Relaxed structures from a DFT study of these cases:
- (cyclopentadienyl)tris(dimethylamido)hafnium adsorbed on a full inhibitor layer of isopropanol (bound by iPrOH → C3H7O* + ½ H2; 4.0 per nm²) on bare W(110)
- the reaction HfCp(NMe2)3 → C11H22HfN3* + H* (by C-H scission; HfCp(NMe2)3 = (cyclopentadienyl)tris(dimethylamido)hafnium) at a full inhibitor layer of isopropanol (bound by iPrOH → C3H7O* + ½ H2; 4.0 per nm²) on bare W(110)
- the reaction [C3H7O]* + HfCp(NMe2)3 → NMe2* + [C3H7O]Hf(C5H5)(NMe2)2 (HfCp(NMe2)3 = (cyclopentadienyl)tris(dimethylamido)hafnium) at a full inhibitor layer of isopropanol (bound by iPrOH → C3H7O* + ½ H2; 4.0 per nm²) on bare W(110)
- the reaction HfCp(NMe2)3 → Hf(C5H5)(NMe2)2* + NMe2* (HfCp(NMe2)3 = (cyclopentadienyl)tris(dimethylamido)hafnium) at a full inhibitor layer of isopropanol (bound by iPrOH → C3H7O* + ½ H2; 4.0 per nm²) on bare W(110)
- (cyclopentadienyl)tris(dimethylamido)hafnium adsorbed on a full inhibitor layer of isopropanol (bound by iPrOH → C3H7O* + ½ H2; 4.0 per nm²), less one molecule per cell, on bare W(110)
- the reaction [C3H7O]* + HfCp(NMe2)3 → NMe2* + [C3H7O]Hf(C5H5)(NMe2)2 (HfCp(NMe2)3 = (cyclopentadienyl)tris(dimethylamido)hafnium) at a full inhibitor layer of isopropanol (bound by iPrOH → C3H7O* + ½ H2; 4.0 per nm²), less one molecule per cell, on bare W(110)
- the reaction HfCp(NMe2)3 → C11H22HfN3* + H* (by C-H scission; HfCp(NMe2)3 = (cyclopentadienyl)tris(dimethylamido)hafnium) at a full inhibitor layer of isopropanol (bound by iPrOH → C3H7O* + ½ H2; 4.0 per nm²), less one molecule per cell, on bare W(110)
- the reaction HfCp(NMe2)3 → Hf(C5H5)(NMe2)2* + NMe2* (HfCp(NMe2)3 = (cyclopentadienyl)tris(dimethylamido)hafnium) at a full inhibitor layer of isopropanol (bound by iPrOH → C3H7O* + ½ H2; 4.0 per nm²), less one molecule per cell, on bare W(110)

They can include metastable forms and reference structures, such as a clean host or a free molecule. Learned potentials proposed many of the starting structures, and made any amorphous part.

A slab (C29H65HfN3O6W84), relaxed in r2SCAN+rVV10 with the first 42 atoms held:
188
Lattice="12.9382 0 0 -5.9863 11.47 0 0 0 30" pbc="T T F"
W 3.862 0.273 6
W 11.586 0.819 6
W 6.373 1.365 6
W 1.159 1.912 6
W 8.883 2.458 6
W 3.669 3.004 6
W -1.545 3.55 6
W 6.179 4.096 6
W 0.965 4.643 6
W 8.69 5.189 6
W 3.476 5.735 6
W -1.738 6.281 6
W 5.986 6.827 6
W 0.772 7.374 6
W 8.497 7.92 6
W 3.283 8.466 6
W -1.931 9.012 6
W 5.793 9.558 6
W 0.579 10.104 6
W -4.635 10.651 6
W 3.09 11.197 6
W 0 0 8.235
W 7.724 0.546 8.235
W 2.51 1.092 8.235
W 10.235 1.639 8.235
W 5.021 2.185 8.235
W -0.193 2.731 8.235
W 7.531 3.277 8.235
W 2.317 3.823 8.235
W 10.042 4.37 8.235
W 4.828 4.916 8.235
W -0.386 5.462 8.235
W 7.338 6.008 8.235
W 2.124 6.554 8.235
W -3.09 7.101 8.235
W 4.635 7.647 8.235
W -0.579 8.193 8.235
W 7.145 8.739 8.235
W 1.931 9.285 8.235
W -3.283 9.832 8.235
W 4.441 10.378 8.235
W -0.772 10.924 8.235
W 5.985 6.817 10.436
W 3.869 0.29 10.469
W 11.586 0.826 10.453
W 6.365 1.352 10.49
W 1.157 1.913 10.486
W 8.884 2.46 10.452
W 3.664 2.981 10.486
W -1.55 3.554 10.479
W 6.174 4.074 10.48
W 0.961 4.649 10.49
W 8.683 5.174 10.458
W 3.468 5.726 10.488
W -1.739 6.285 10.482
W 0.772 7.374 10.459
W 8.499 7.921 10.458
W 3.273 8.444 10.496
W -1.931 9.018 10.502
W 5.786 9.564 10.468
W 0.571 10.083 10.479
W -4.633 10.662 10.499
W 3.087 11.183 10.468
W 7.745 0.481 12.585
W 10.184 1.568 12.591
W 4.831 4.975 12.568
W -0.43 5.573 12.631
W 7.304 5.968 12.593
W -3.156 7.096 12.638
W 7.13 8.678 12.604
W 2.006 9.188 12.642
W -3.273 9.876 12.584
W 4.526 10.427 12.639
W 12.916 0.032 12.706
W 2.52 1.154 12.698
W 5.003 2.06 12.706
W -0.29 2.766 12.655
W 7.54 3.283 12.68
W 2.251 3.806 12.695
W 9.941 4.371 12.66
W 2.122 6.446 12.749
W 4.675 7.634 12.665
W -0.55 8.189 12.71
W -0.735 10.913 12.703
O -4.144 8.555 14.031
O -1.28 4.213 14.095
O 3.826 9.116 14.133
O 1.374 0.303 14.337
O 6.178 2.951 14.271
O -0.784 9.5 14.383
N 2.434 5.061 14.502
H 4.585 5.256 14.657
H 9.819 4.213 15.038
H 0.442 5.182 15.119
H 1.05 10.013 15.1
H 0.684 2.01 15.21
C 3.704 4.807 15.179
H 7.367 0.774 15.258
H 3.867 3.74 15.347
H 7.012 6.965 15.334
C -2.053 4.223 15.353
C 8.418 8.6 15.442
H 5.357 9.43 15.431
C 1.129 1.057 15.541
H 3.172 1.718 15.535
H 8.491 2.122 15.473
H 11.033 2.082 15.491
C 1.411 4.956 15.542
H -1.815 6.351 15.49
H 0.654 7.588 15.527
C 4.278 9.245 15.517
H 7.605 9.331 15.483
C 0.087 9.663 15.514
H 3.708 11.318 15.578
C 6.427 2.68 15.658
H 8.684 6.486 15.66
C 7.556 1.688 15.833
H 4.706 7.17 15.802
H -2.997 10.035 15.81
H 5.191 0.12 15.894
H 12.187 0.064 15.87
H 7.621 4.442 15.867
C 7.924 7.24 15.872
H 1.385 3.956 15.995
H 5.495 2.262 16.057
C 11.16 2.964 16.127
H 3.01 7.604 16.065
H 3.738 5.302 16.17
C -1.809 5.48 16.152
C 4.042 7.93 16.214
C 0.31 8.35 16.231
H -2.522 8.375 16.159
C -3.34 9.09 16.227
C 3.625 10.424 16.201
C 2.431 1.358 16.257
H 1.621 5.673 16.348
C 0.15 0.32 16.431
C 6.767 3.98 16.369
H 5.939 4.689 16.357
H 2.571 10.236 16.404
H -0.757 2.976 16.512
C -0.457 10.719 16.458
H -0.857 5.441 16.68
H -0.606 8.001 16.712
H 2.83 0.473 16.755
H -5.388 10.878 16.829
H 7.665 1.416 16.887
H -2.603 5.591 16.894
H 7.714 7.242 16.945
H 2.274 2.139 17.007
H 10.469 2.892 16.972
H 1.065 8.483 17.01
H -1.291 10.333 17.044
H 4.131 10.609 17.153
H 0.321 11.03 17.158
H -0.134 0.948 17.28
H 4.232 8.013 17.287
H -3.605 9.232 17.278
H 7.039 3.775 17.408
H 4.872 2.222 18.076
H 0.452 6.26 18.266
H 6.062 7.526 18.532
H 6.232 5.777 18.617
H 2.007 6.887 18.792
H -0.254 4.041 18.906
C 4.572 2.543 19.062
C 1.152 6.278 19.11
H 2.507 1.728 19.239
C 5.927 6.657 19.192
Hf 3.579 4.759 19.472
N 1.568 4.929 19.474
N 4.551 6.543 19.636
H 4.125 8.616 19.632
C 3.341 2.234 19.702
C 0.417 4.11 19.775
H 6.388 3.583 19.86
H 0.658 6.796 19.946
C 5.386 3.214 20.023
H 6.623 6.775 20.038
H 0.719 3.101 20.051
C 4.122 7.748 20.311
H -0.17 4.532 20.603
H 3.112 7.635 20.711
C 3.369 2.761 21.005
C 4.629 3.381 21.209
H 4.786 7.993 21.153
H 2.562 2.732 21.723
H 4.963 3.86 22.117

A slab (C29H65HfN3O6W84), relaxed in r2SCAN+rVV10 with the first 42 atoms held:
188
Lattice="12.9382 0 0 -5.9863 11.47 0 0 0 30" pbc="T T F"
W 3.862 0.273 6
W 11.586 0.819 6
W 6.373 1.365 6
W 1.159 1.912 6
W 8.883 2.458 6
W 3.669 3.004 6
W -1.545 3.55 6
W 6.179 4.096 6
W 0.965 4.643 6
W 8.69 5.189 6
W 3.476 5.735 6
W -1.738 6.281 6
W 5.986 6.827 6
W 0.772 7.374 6
W 8.497 7.92 6
W 3.283 8.466 6
W -1.931 9.012 6
W 5.793 9.558 6
W 0.579 10.104 6
W -4.635 10.651 6
W 3.09 11.197 6
W 0 0 8.235
W 7.724 0.546 8.235
W 2.51 1.092 8.235
W 10.235 1.639 8.235
W 5.021 2.185 8.235
W -0.193 2.731 8.235
W 7.531 3.277 8.235
W 2.317 3.823 8.235
W 10.042 4.37 8.235
W 4.828 4.916 8.235
W -0.386 5.462 8.235
W 7.338 6.008 8.235
W 2.124 6.554 8.235
W -3.09 7.101 8.235
W 4.635 7.647 8.235
W -0.579 8.193 8.235
W 7.145 8.739 8.235
W 1.931 9.285 8.235
W -3.283 9.832 8.235
W 4.441 10.378 8.235
W -0.772 10.924 8.235
W 5.984 6.816 10.436
W 3.869 0.29 10.472
W 11.587 0.827 10.451
W 6.365 1.352 10.492
W 1.158 1.913 10.487
W 8.883 2.461 10.454
W 3.664 2.981 10.487
W -1.55 3.553 10.479
W 6.174 4.073 10.482
W 0.961 4.648 10.491
W 8.682 5.173 10.458
W 3.468 5.726 10.487
W -1.739 6.283 10.479
W 0.771 7.373 10.457
W 8.499 7.921 10.457
W 3.273 8.444 10.495
W -1.932 9.018 10.502
W 5.786 9.564 10.466
W 0.571 10.083 10.478
W -4.633 10.661 10.5
W 3.087 11.184 10.467
W 7.747 0.483 12.585
W 10.184 1.568 12.592
W 4.828 4.973 12.566
W -0.432 5.571 12.632
W 7.303 5.964 12.594
W -3.155 7.094 12.633
W 7.129 8.676 12.602
W 2.006 9.188 12.637
W -3.276 9.874 12.592
W 4.525 10.428 12.635
W 12.913 0.03 12.702
W 2.524 1.154 12.697
W 5.008 2.058 12.714
W -0.288 2.765 12.656
W 7.539 3.281 12.69
W 2.254 3.805 12.696
W 9.943 4.369 12.661
W 2.118 6.447 12.747
W 4.674 7.635 12.664
W -0.553 8.187 12.704
W -0.731 10.912 12.703
O -4.149 8.534 14.028
O -1.286 4.205 14.099
O 3.83 9.123 14.134
O 1.384 0.273 14.322
O 6.179 2.943 14.289
O -0.758 9.492 14.377
N 2.438 5.072 14.502
H 4.591 5.285 14.643
H 9.836 4.189 15.076
H 0.445 5.103 15.131
H 1.089 9.987 15.08
H 0.715 1.966 15.237
C 3.712 4.852 15.181
H 7.36 0.763 15.276
H 7.042 6.881 15.321
H 3.88 3.79 15.38
C -2.034 4.2 15.374
H 0.694 7.541 15.398
C 8.441 8.522 15.445
H 5.373 9.494 15.4
C 1.148 1 15.546
H 8.476 2.116 15.503
H 11.063 2.058 15.492
C 1.425 4.915 15.545
H -1.78 6.321 15.516
H 8.731 6.403 15.535
H 7.618 9.238 15.53
C 4.301 9.284 15.508
C 0.136 9.613 15.497
H 3.159 1.755 15.594
H 3.672 11.341 15.563
C 6.408 2.661 15.678
H 12.197 0.02 15.845
C 7.978 7.138 15.829
H 4.798 7.226 15.837
H -2.956 9.94 15.82
C 7.541 1.674 15.857
H 5.236 0.049 15.97
H 1.447 3.902 15.973
H 7.637 4.39 15.988
H 5.475 2.231 16.066
C 11.196 2.935 16.133
H 3.74 5.39 16.145
H 3.088 7.615 16.093
C 0.37 8.268 16.147
C -1.779 5.452 16.179
C 4.11 7.975 16.23
H -2.496 8.276 16.161
C -3.309 8.997 16.231
C 3.63 10.45 16.194
C 2.452 1.26 16.268
H 5.93 4.69 16.319
C 0.158 0.257 16.418
C 6.728 3.954 16.411
H 1.608 5.627 16.367
H 2.587 10.231 16.425
H -0.716 2.947 16.503
C -0.399 10.627 16.491
H 2.902 0.331 16.618
H -0.541 7.902 16.622
H -0.829 5.412 16.712
H -5.392 10.805 16.805
H 7.648 1.398 16.909
H -2.577 5.57 16.918
H 7.825 7.075 16.908
H 1.141 8.344 16.918
H 10.518 2.855 16.987
H 2.277 1.896 17.139
H -1.222 10.211 17.073
H 4.152 10.657 17.132
H 0.389 10.916 17.189
H -0.126 0.873 17.274
H 4.296 8.1 17.301
H -3.574 9.136 17.283
H 6.898 3.75 17.473
H 3.982 3.582 17.802
H 1.379 3.767 18.426
H 5.78 6.148 18.369
H 6.358 7.81 18.417
C 3.579 3.806 18.779
H -0.479 7.205 18.816
H 1.012 9.067 19
C 2.2 3.847 19.124
C 6.02 6.977 19.052
H 0.012 5.598 19.367
Hf 3.274 6.119 19.542
C 0.102 6.663 19.575
N 1.487 7.08 19.56
H 6.87 6.663 19.678
H 2.614 8.865 19.713
N 4.863 7.348 19.844
C 1.578 8.521 19.768
C 4.324 3.972 19.981
H 5.401 3.988 20.063
H 5.405 9.367 20.145
C 2.093 4.09 20.502
H -0.367 6.867 20.549
C 5.146 8.462 20.717
H 1.172 8.813 20.748
C 3.404 4.207 21.042
H 1.176 4.225 21.056
H 4.281 8.691 21.343
H 5.993 8.246 21.384
H 3.652 4.349 22.083

A slab (C29H65HfN3O6W84, net moment 1 μB), relaxed in r2SCAN+rVV10 with the first 42 atoms held:
188
Lattice="12.9382 0 0 -5.9863 11.47 0 0 0 30" pbc="T T F"
W 3.862 0.273 6
W 11.586 0.819 6
W 6.373 1.365 6
W 1.159 1.912 6
W 8.883 2.458 6
W 3.669 3.004 6
W -1.545 3.55 6
W 6.179 4.096 6
W 0.965 4.643 6
W 8.69 5.189 6
W 3.476 5.735 6
W -1.738 6.281 6
W 5.986 6.827 6
W 0.772 7.374 6
W 8.497 7.92 6
W 3.283 8.466 6
W -1.931 9.012 6
W 5.793 9.558 6
W 0.579 10.104 6
W -4.635 10.651 6
W 3.09 11.197 6
W 0 0 8.235
W 7.724 0.546 8.235
W 2.51 1.092 8.235
W 10.235 1.639 8.235
W 5.021 2.185 8.235
W -0.193 2.731 8.235
W 7.531 3.277 8.235
W 2.317 3.823 8.235
W 10.042 4.37 8.235
W 4.828 4.916 8.235
W -0.386 5.462 8.235
W 7.338 6.008 8.235
W 2.124 6.554 8.235
W -3.09 7.101 8.235
W 4.635 7.647 8.235
W -0.579 8.193 8.235
W 7.145 8.739 8.235
W 1.931 9.285 8.235
W -3.283 9.832 8.235
W 4.441 10.378 8.235
W -0.772 10.924 8.235
W 5.985 6.817 10.436
W 3.869 0.29 10.469
W 11.586 0.827 10.453
W 6.365 1.352 10.49
W 1.157 1.913 10.486
W 8.884 2.46 10.453
W 3.664 2.981 10.487
W -1.549 3.554 10.48
W 6.173 4.073 10.482
W 0.96 4.649 10.49
W 8.683 5.174 10.458
W 3.468 5.726 10.488
W -1.739 6.285 10.482
W 0.772 7.375 10.459
W 8.499 7.921 10.457
W 3.274 8.445 10.496
W -1.932 9.018 10.502
W 5.786 9.565 10.467
W 0.571 10.083 10.478
W -4.634 10.662 10.499
W 3.087 11.183 10.468
W 7.746 0.481 12.585
W 10.184 1.569 12.591
W 4.83 4.976 12.569
W -0.431 5.575 12.631
W 7.304 5.967 12.593
W -3.157 7.096 12.638
W 7.13 8.68 12.602
W 2.007 9.188 12.643
W -3.274 9.874 12.585
W 4.526 10.427 12.64
W 12.915 0.033 12.707
W 2.52 1.154 12.699
W 5.005 2.056 12.71
W -0.29 2.767 12.655
W 7.54 3.281 12.682
W 2.249 3.805 12.693
W 9.941 4.371 12.662
W 2.121 6.449 12.747
W 4.674 7.636 12.664
W -0.551 8.189 12.71
W -0.735 10.914 12.701
O -4.152 8.549 14.028
O -1.281 4.213 14.094
O 3.83 9.116 14.137
O 1.373 0.306 14.337
O 6.18 2.948 14.274
O -0.78 9.505 14.379
N 2.442 5.06 14.493
H 4.6 5.256 14.638
H 9.82 4.211 15.041
H 0.451 5.16 15.124
H 1.053 10.015 15.103
H 0.684 2.012 15.214
C 3.716 4.826 15.172
H 7.373 0.772 15.259
H 7.014 6.955 15.33
H 3.877 3.764 15.37
C -2.053 4.221 15.355
C 8.414 8.595 15.441
H 5.364 9.443 15.428
C 1.128 1.058 15.544
H 3.167 1.733 15.545
H 8.491 2.124 15.48
H 11.036 2.08 15.491
C 1.427 4.953 15.542
H -1.819 6.348 15.492
H 0.651 7.587 15.521
C 4.286 9.254 15.52
H 7.6 9.325 15.483
C 0.089 9.663 15.514
H 3.712 11.326 15.576
C 6.425 2.673 15.662
H 8.687 6.482 15.666
C 7.557 1.685 15.836
H 4.726 7.182 15.818
H -2.999 10.031 15.801
H 5.188 0.118 15.897
H 12.186 0.065 15.87
H 7.611 4.439 15.887
C 7.923 7.234 15.872
H 1.42 3.958 16.005
H 5.493 2.25 16.056
C 11.163 2.962 16.127
H 3.753 5.352 16.137
H 3.028 7.611 16.084
C -1.807 5.478 16.153
C 4.059 7.942 16.227
C 0.309 8.347 16.226
H -2.525 8.372 16.159
C -3.343 9.088 16.222
C 3.631 10.432 16.2
C 2.43 1.357 16.261
H 1.633 5.68 16.339
C 0.149 0.319 16.432
C 6.757 3.97 16.382
H 5.926 4.675 16.379
H 2.577 10.242 16.404
H -0.753 2.975 16.51
C -0.459 10.716 16.46
H 2.836 0.466 16.744
H -0.852 5.441 16.677
H -0.607 7.999 16.707
H -5.39 10.876 16.826
H 7.667 1.41 16.889
H -2.597 5.586 16.9
H 7.707 7.237 16.944
H 2.269 2.122 17.026
H 10.475 2.889 16.974
H 1.064 8.475 17.006
H -1.293 10.327 17.043
H 4.136 10.619 17.152
H 0.318 11.027 17.161
H -0.135 0.944 17.282
H 4.253 8.033 17.298
H -3.607 9.236 17.273
H 7.027 3.757 17.42
H 4.914 2.194 18.142
H 0.488 6.202 18.275
H 6.082 7.48 18.559
H 6.292 5.735 18.678
H 2.024 6.841 18.845
H -0.212 3.968 18.887
C 4.619 2.48 19.14
C 1.168 6.221 19.137
C 5.969 6.619 19.235
H 2.559 1.65 19.296
N 1.588 4.875 19.503
Hf 3.605 4.696 19.592
N 4.6 6.48 19.688
H 4.133 8.547 19.681
C 3.388 2.155 19.769
C 0.439 4.042 19.772
H 6.43 3.511 19.954
H 0.645 6.729 19.962
H 0.745 3.035 20.052
C 5.429 3.134 20.111
H 6.665 6.77 20.076
C 4.152 7.68 20.362
H -0.174 4.454 20.588
H 3.147 7.552 20.771
C 3.417 2.648 21.086
H 4.818 7.941 21.199
C 4.676 3.265 21.302
H 2.615 2.595 21.806
H 5.006 3.731 22.219

A slab (C26H58HfN3O5W84), relaxed in r2SCAN+rVV10 with the first 42 atoms held:
177
Lattice="12.9382 0 0 -5.9863 11.47 0 0 0 30" pbc="T T F"
W 3.862 0.273 6
W 11.586 0.819 6
W 6.373 1.365 6
W 1.159 1.912 6
W 8.883 2.458 6
W 3.669 3.004 6
W -1.545 3.55 6
W 6.179 4.096 6
W 0.965 4.643 6
W 8.69 5.189 6
W 3.476 5.735 6
W -1.738 6.281 6
W 5.986 6.827 6
W 0.772 7.374 6
W 8.497 7.92 6
W 3.283 8.466 6
W -1.931 9.012 6
W 5.793 9.558 6
W 0.579 10.104 6
W -4.635 10.651 6
W 3.09 11.197 6
W 0 0 8.235
W 7.724 0.546 8.235
W 2.51 1.092 8.235
W 10.235 1.639 8.235
W 5.021 2.185 8.235
W -0.193 2.731 8.235
W 7.531 3.277 8.235
W 2.317 3.823 8.235
W 10.042 4.37 8.235
W 4.828 4.916 8.235
W -0.386 5.462 8.235
W 7.338 6.008 8.235
W 2.124 6.554 8.235
W -3.09 7.101 8.235
W 4.635 7.647 8.235
W -0.579 8.193 8.235
W 7.145 8.739 8.235
W 1.931 9.285 8.235
W -3.283 9.832 8.235
W 4.441 10.378 8.235
W -0.772 10.924 8.235
W 3.862 0.277 10.45
W 11.58 0.821 10.452
W 6.374 1.369 10.486
W 1.153 1.89 10.472
W 8.882 2.465 10.471
W 3.666 2.998 10.481
W -1.548 3.549 10.49
W 6.173 4.092 10.487
W 0.96 4.634 10.472
W 8.688 5.175 10.466
W 3.477 5.745 10.463
W -1.74 6.265 10.484
W 5.981 6.82 10.459
W 0.772 7.385 10.467
W 8.496 7.915 10.478
W 3.284 8.467 10.488
W -1.935 9.006 10.479
W 5.791 9.559 10.485
W 0.577 10.103 10.457
W -4.641 10.65 10.498
W 3.084 11.187 10.479
W 7.718 0.529 12.619
W 10.168 1.578 12.619
W -0.276 2.751 12.635
W 2.288 3.792 12.605
W 7.346 6.003 12.599
W 2.097 6.463 12.613
W -0.528 8.185 12.623
W -3.189 9.863 12.609
W 4.497 10.432 12.636
W -0.752 10.919 12.622
W 12.91 0.018 12.703
W 2.508 1.119 12.69
W 4.956 2.095 12.652
W 7.546 3.298 12.701
W 9.971 4.366 12.701
W 4.838 4.952 12.673
W -0.367 5.536 12.658
W -3.119 7.081 12.668
W 4.669 7.598 12.683
W 7.16 8.682 12.654
W 1.934 9.237 12.688
O 3.706 9.071 14.046
O 5.716 3.455 14.065
O -1.159 4.175 14.078
O -4.04 8.6 14.066
O 1.329 0.278 14.316
H 1.015 2.033 15.313
C 5.604 3.311 15.525
H 3.451 3.356 15.48
C -1.1 4.048 15.541
C -4.057 8.708 15.524
C 3.866 9.191 15.504
H 2.946 11.136 15.537
H 11.965 0.572 15.639
C 1.149 0.972 15.572
H 1.06 4.204 15.568
H 4.881 9.587 15.637
H 5.663 2.233 15.703
H -1.136 2.967 15.718
H 9.708 4.315 15.675
H 4.553 7.165 15.722
H 7.051 7.583 15.665
H -2.085 7.862 15.726
H -2.11 9.622 15.656
H -4.556 9.66 15.716
H 3.292 1.039 15.819
H 7.718 3.59 15.793
H 4.204 4.925 15.809
H 8.521 6.609 15.819
H 1.833 9.78 15.798
H 6.76 5.079 15.881
H 0.208 5.718 15.879
H 2.794 7.363 15.854
C 4.276 3.851 15.998
H -2.282 5.78 15.993
C -2.64 8.749 16.044
C 2.836 10.159 16.018
C 0.189 4.64 16.062
C -2.32 4.7 16.142
C 8.063 7.566 16.081
C 3.76 7.812 16.108
C 6.779 4.021 16.151
C -0.093 0.467 16.281
C 2.401 0.816 16.412
H -0.174 10.695 16.608
H 6.959 10.882 16.554
H -3.491 11.268 16.793
H 7.405 1.305 17.05
H 4.179 3.669 17.072
H 0.262 4.463 17.138
H -2.65 8.787 17.136
H 2.937 10.279 17.099
H -0.254 1.036 17.202
H 6.735 3.929 17.238
H 10.579 4.494 17.215
H 8.003 7.645 17.169
H 3.841 7.877 17.197
H 2.373 1.496 17.267
H 0.091 8.676 17.297
C -0.186 11.312 17.494
H 1.198 7.33 17.571
H 10.179 0.924 17.681
C 6.633 0.956 17.72
C 0.484 8.007 18.062
H -0.347 7.376 18.423
H 4.723 10.062 18.539
H 9.027 1.897 18.613
C -1.041 11.167 18.614
C 9.764 1.098 18.687
H -1.788 10.398 18.746
C 6.291 1.513 18.976
N 1.11 8.733 19.149
N 3.201 11.368 19.249
H 10.589 1.466 19.316
H 6.757 2.366 19.448
C 5.242 0.734 19.53
C 4.244 10.383 19.48
Hf 1.27 10.749 19.549
H 2.467 7.168 19.615
H 3.846 9.489 19.97
C 1.678 7.775 20.085
H 5.039 10.793 20.121
H 0.911 7.074 20.448
H 4.767 0.898 20.485
H 2.107 8.277 20.954
H -0.522 9.604 21.543
N 1.278 10.692 21.586
H 9.008 0.301 21.993
C 0.154 10.079 22.262
C 2.181 11.32 22.523
H -0.431 10.811 22.842
H 0.482 9.297 22.964
H 7.67 0.637 23.111
H 2.58 10.589 23.244

A slab (C26H58HfN3O5W84), relaxed in r2SCAN+rVV10 with the first 42 atoms held:
177
Lattice="12.9382 0 0 -5.9863 11.47 0 0 0 30" pbc="T T F"
W 3.862 0.273 6
W 11.586 0.819 6
W 6.373 1.365 6
W 1.159 1.912 6
W 8.883 2.458 6
W 3.669 3.004 6
W -1.545 3.55 6
W 6.179 4.096 6
W 0.965 4.643 6
W 8.69 5.189 6
W 3.476 5.735 6
W -1.738 6.281 6
W 5.986 6.827 6
W 0.772 7.374 6
W 8.497 7.92 6
W 3.283 8.466 6
W -1.931 9.012 6
W 5.793 9.558 6
W 0.579 10.104 6
W -4.635 10.651 6
W 3.09 11.197 6
W 0 0 8.235
W 7.724 0.546 8.235
W 2.51 1.092 8.235
W 10.235 1.639 8.235
W 5.021 2.185 8.235
W -0.193 2.731 8.235
W 7.531 3.277 8.235
W 2.317 3.823 8.235
W 10.042 4.37 8.235
W 4.828 4.916 8.235
W -0.386 5.462 8.235
W 7.338 6.008 8.235
W 2.124 6.554 8.235
W -3.09 7.101 8.235
W 4.635 7.647 8.235
W -0.579 8.193 8.235
W 7.145 8.739 8.235
W 1.931 9.285 8.235
W -3.283 9.832 8.235
W 4.441 10.378 8.235
W -0.772 10.924 8.235
W 3.861 0.277 10.45
W 11.58 0.82 10.454
W 6.374 1.369 10.485
W 1.153 1.891 10.473
W 8.884 2.465 10.469
W 3.667 2.998 10.483
W -1.547 3.549 10.489
W 6.173 4.091 10.487
W 0.961 4.635 10.472
W 8.689 5.175 10.466
W 3.478 5.745 10.467
W -1.741 6.266 10.484
W 5.98 6.819 10.462
W 0.772 7.385 10.466
W 8.495 7.915 10.478
W 3.283 8.468 10.486
W -1.936 9.006 10.479
W 5.79 9.558 10.488
W 0.574 10.105 10.454
W -4.641 10.65 10.5
W 3.084 11.186 10.478
W 7.719 0.53 12.615
W 10.169 1.578 12.616
W -0.276 2.753 12.635
W 2.291 3.793 12.607
W 7.344 6.004 12.6
W 2.098 6.463 12.616
W -0.529 8.186 12.621
W -3.19 9.862 12.611
W 4.499 10.429 12.645
W -0.752 10.92 12.622
W 12.91 0.02 12.705
W 2.51 1.12 12.689
W 4.958 2.096 12.654
W 7.548 3.297 12.696
W 9.973 4.367 12.699
W 4.838 4.95 12.685
W -0.367 5.539 12.656
W -3.122 7.082 12.668
W 4.664 7.596 12.687
W 7.154 8.683 12.656
W 1.934 9.242 12.681
O 3.675 9.066 14.048
O 5.749 3.438 14.07
O -1.155 4.18 14.077
O -4.051 8.601 14.065
O 1.333 0.283 14.315
H 1.015 2.053 15.284
C 5.682 3.247 15.528
H 3.548 3.545 15.546
C -1.097 4.06 15.539
C -4.078 8.703 15.523
C 3.753 9.117 15.515
H 11.981 0.584 15.649
C 1.159 0.997 15.56
H 1.065 4.196 15.567
H 7.045 7.546 15.647
H 2.127 10.5 15.629
H 3.713 11.274 15.603
H 5.637 2.161 15.668
H -1.143 2.98 15.722
H 7.822 3.281 15.726
H 9.714 4.356 15.67
H 3.467 6.984 15.672
H -2.097 7.88 15.711
H 4.828 9.076 15.731
H -2.142 9.642 15.684
H -4.586 9.651 15.715
H 3.3 1.118 15.792
H 8.53 6.601 15.823
H 1.982 7.941 15.804
H 7.039 4.865 15.892
H 4.497 4.989 15.949
H 0.226 5.72 15.865
H -2.256 5.809 15.979
C -2.664 8.753 16.048
C 3.158 10.416 15.99
C 6.949 3.803 16.129
C 4.437 3.904 16.07
C 0.197 4.643 16.057
C -2.309 4.731 16.136
C 8.052 7.552 16.074
C 3.043 7.908 16.075
C -0.074 0.499 16.289
C 2.42 0.865 16.389
H -0.061 10.509 16.611
H 6.984 10.923 16.588
H -3.444 11.314 16.755
H 7.518 1.113 17.101
H 4.34 3.668 17.133
H 0.268 4.473 17.135
H -2.679 8.763 17.14
H 3.147 10.445 17.082
H -0.23 1.094 17.193
H 6.93 3.681 17.214
H -2.351 4.533 17.21
H 7.978 7.635 17.161
H 3.124 7.904 17.165
H 2.379 1.533 17.253
H -0.122 8.487 17.45
C -0.12 11.152 17.479
C 6.702 0.79 17.73
H 0.857 7.066 17.809
H 10.349 0.784 18.052
C 0.222 7.842 18.257
C -1.044 11.049 18.548
H -0.656 7.325 18.68
H 4.783 9.917 18.672
H -1.808 10.294 18.657
H 9.069 1.683 18.886
C 9.798 0.881 19.002
C 6.298 1.377 18.952
N 0.939 8.585 19.273
H 6.749 2.233 19.434
N 3.175 11.108 19.378
C 5.204 0.629 19.458
C 4.179 10.079 19.581
Hf 1.203 10.599 19.604
H 10.526 1.198 19.764
H 2.203 6.966 19.805
H 3.722 9.123 19.845
C 1.465 7.649 20.256
H 4.68 0.819 20.382
H 4.877 10.353 20.387
H 0.663 7.021 20.676
H 1.944 8.172 21.085
H -0.731 9.602 21.572
N 1.102 10.63 21.642
H 8.858 0.184 22.082
C -0.08 10.106 22.293
C 1.978 11.286 22.587
H -0.67 10.896 22.785
H 7.473 0.669 23.082
H 0.181 9.368 23.067
H 2.293 10.595 23.384
